Relaxed crystal structures

Rb2Mg3GeP4 (C222), relaxed in r2SCAN+rVV10:
{"group": "C222", "cell": {"a": 5.967, "b": 14.132, "c": 5.968}, "sites": [["Rb", "4k", 0.25, 0.25, 0.256], ["Mg", "2a", 0, 0, 0], ["Mg", "2b", 0, 0.5, 0], ["Mg", "2c", 0.5, 0, 0.5], ["Ge", "2d", 0, 0, 0.5], ["P", "8l", 0.2317, 0.0987, 0.7319]]}

AuGeP (R3m), relaxed in r2SCAN+rVV10:
{"group": "R3m", "cell": {"a": 3.57, "c": 17.478}, "sites": [["Au", "3a", 0, 0, 0], ["Ge", "3a", 0, 0, 0.1382], ["P", "3a", 0, 0, 0.8669]]}

AuGeP (Cc), relaxed in r2SCAN+rVV10:
{"group": "Cc", "cell": {"a": 7.224, "b": 6.117, "c": 6.138, "beta": 119.47}, "sites": [["Au", "4a", 0, 0.2412, 0], ["Ge", "4a", 0.0679, 0.3784, 0.6645], ["P", "4a", 0.4403, 0.3746, 0.8348]]}

MoAuGeP3 (R3m), relaxed in r2SCAN+rVV10:
{"group": "R3m", "cell": {"a": 3.452, "c": 32.606}, "sites": [["P", "3a", 0, 0, 0], ["Mo", "3a", 0, 0, 0.7111], ["P", "3a", 0, 0, 0.0863], ["Ge", "3a", 0, 0, 0.1567], ["P", "3a", 0, 0, 0.8576], ["Au", "3a", 0, 0, 0.929]]}

NaMoGeP3 (P3m1), relaxed in r2SCAN+rVV10:
{"group": "P3m1", "cell": {"a": 3.503, "c": 10.548}, "sites": [["P", "1a", 0, 0, 0], ["Mo", "1b", "1/3", "2/3", 0.139], ["P", "1a", 0, 0, 0.2646], ["Ge", "1a", 0, 0, 0.4838], ["P", "1b", "1/3", "2/3", 0.5909], ["Na", "1c", "2/3", "1/3", 0.8169]]}

MoGe2P6 (P-1), relaxed in r2SCAN+rVV10:
{"group": "P-1", "cell": {"a": 5.014, "b": 5.605, "c": 6.273, "alpha": 86.63, "beta": 68.67, "gamma": 72.33}, "sites": [["Mo", "1a", 0, 0, 0], ["P", "2i", 0.3524, 0.2208, 0.7695], ["P", "2i", 0.1562, 0.0173, 0.3182], ["P", "2i", 0.6331, 0.4132, 0.1132], ["Ge", "2i", 0.75, 0.6458, 0.5641]]}

MoGeSiP6 (P1), relaxed in r2SCAN+rVV10:
{"group": "P1", "cell": {"a": 4.994, "b": 5.585, "c": 6.232, "alpha": 86.46, "beta": 68.55, "gamma": 72.26}, "sites": [["Mo", "1a", 0, 0, 0], ["P", "1a", 0.3516, 0.2227, 0.7633], ["P", "1a", 0.6508, 0.7761, 0.2322], ["P", "1a", 0.1601, 0.0196, 0.3185], ["P", "1a", 0.8454, 0.982, 0.6817], ["P", "1a", 0.6249, 0.4112, 0.1196], ["P", "1a", 0.369, 0.5872, 0.8838], ["Ge", "1a", 0.7653, 0.6375, 0.5622], ["Si", "1a", 0.2552, 0.3446, 0.4345]]}

CrGe2P6 (P-1), no spin, relaxed in r2SCAN+rVV10:
{"group": "P-1", "cell": {"a": 4.923, "b": 5.501, "c": 6.152, "alpha": 86.13, "beta": 68.95, "gamma": 71.86}, "sites": [["Cr", "1a", 0, 0, 0], ["P", "2i", 0.3408, 0.2164, 0.7796], ["P", "2i", 0.1548, 0.0161, 0.3088], ["P", "2i", 0.6465, 0.4057, 0.1087], ["Ge", "2i", 0.7467, 0.6478, 0.5659]]}

MoGe2P6 (P-1), relaxed in r2SCAN+rVV10:
{"group": "P-1", "cell": {"a": 5.078, "b": 5.629, "c": 6.289, "alpha": 86.69, "beta": 68.92, "gamma": 71.01}, "sites": [["Mo", "1a", 0, 0, 0], ["Ge", "2i", 0.3479, 0.2256, 0.7628], ["P", "2i", 0.1395, 0.0276, 0.322], ["P", "2i", 0.6208, 0.4, 0.1165], ["P", "2i", 0.7736, 0.6418, 0.5718]]}

CuGeP (Cc), relaxed in r2SCAN+rVV10:
{"group": "Cc", "cell": {"a": 6.667, "b": 5.876, "c": 5.899, "beta": 116.37}, "sites": [["Cu", "4a", 0, 0.235, 0], ["Ge", "4a", 0.0613, 0.3883, 0.6628], ["P", "4a", 0.456, 0.3842, 0.8359]]}

Au2GeP2 (I41md), relaxed in r2SCAN:
{"group": "I4_1md", "cell": {"a": 3.823, "c": 29.483}, "sites": [["P", "4a", 0, 0, 0], ["Au", "4a", 0, 0, 0.2998], ["Ge", "4a", 0, 0, 0.1026], ["P", "4a", 0, 0, 0.9004], ["Au", "4a", 0, 0, 0.6997]]}

MoCuGeP3 (P3m1), relaxed in r2SCAN+rVV10:
{"group": "P3m1", "cell": {"a": 3.505, "c": 9.587}, "sites": [["P", "1a", 0, 0, 0], ["Mo", "1b", "1/3", "2/3", 0.1549], ["P", "1a", 0, 0, 0.2945], ["Ge", "1a", 0, 0, 0.5354], ["P", "1b", "1/3", "2/3", 0.6494], ["Cu", "1b", "1/3", "2/3", 0.8788]]}

Au2GeSiP2 (P1), relaxed in r2SCAN+rVV10:
{"group": "P1", "cell": {"a": 4.695, "b": 4.708, "c": 6.079, "alpha": 112.55, "beta": 111.96, "gamma": 80.41}, "sites": [["Au", "1a", 0.7588, 0.2412, 0], ["Au", "1a", 0.2526, 0.7495, 0.4892], ["Ge", "1a", 0.7007, 0.4428, 0.6637], ["Si", "1a", 0.4523, 0.6848, 0.1588], ["P", "1a", 0.0829, 0.8104, 0.8373], ["P", "1a", 0.8145, 0.0504, 0.3278]]}

AuGeP (P21/c), relaxed in r2SCAN+rVV10:
{"group": "P2_1/n", "cell": {"a": 7.203, "b": 6.107, "c": 6.156, "beta": 119.51}, "sites": [["Au", "4e", 0.2505, 0.2552, 0.0093], ["Ge", "4e", 0.313, 0.3779, 0.6655], ["P", "4e", 0.6872, 0.3745, 0.8361]]}

AuGeP (P213), relaxed in r2SCAN+rVV10:
{"group": "P2_13", "cell": {"a": 6}, "sites": [["Au", "4a", 0.9947, 0.9947, 0.9947], ["Ge", "4a", 0.6081, 0.6081, 0.6081], ["P", "4a", 0.384, 0.384, 0.384]]}
